Relaxed point defects in TiSi3Ni12 (Im-3m)

Each is one defect in a periodic cell, named by the atoms that it adds and removes. Nearby atoms may have rearranged, and its site needn't be the most stable one. Unless it was free, the lattice is the bulk crystal's, which may come from another functional.

One interstitial C atom (CNi12Si3Ti), relaxed in r2SCAN with the lattice free:
17
Lattice="3.4801 3.48 -3.4801 3.5503 3.5503 3.6205 3.6205 -3.5503 3.5503" pbc="T T T"
Ni 5.261 3.471 -1.695
Ni 5.216 5.211 0.041
Ni 5.311 1.706 0.07
Ni 1.805 1.801 0.098
Si 3.511 3.506 0.07
Si 7.061 3.471 0.105
Ti 7.026 7.021 0.14
Ni 3.546 1.756 1.835
Ni 5.356 3.442 1.81
Ni 5.286 0.019 1.88
Ni 7.096 1.706 1.855
Ni 8.861 3.471 1.905
Ni 7.125 5.211 1.95
C 5.286 5.281 1.88
Ni 5.331 1.756 3.62
Si 7.096 3.506 3.655
Ni 7.068 1.801 5.361
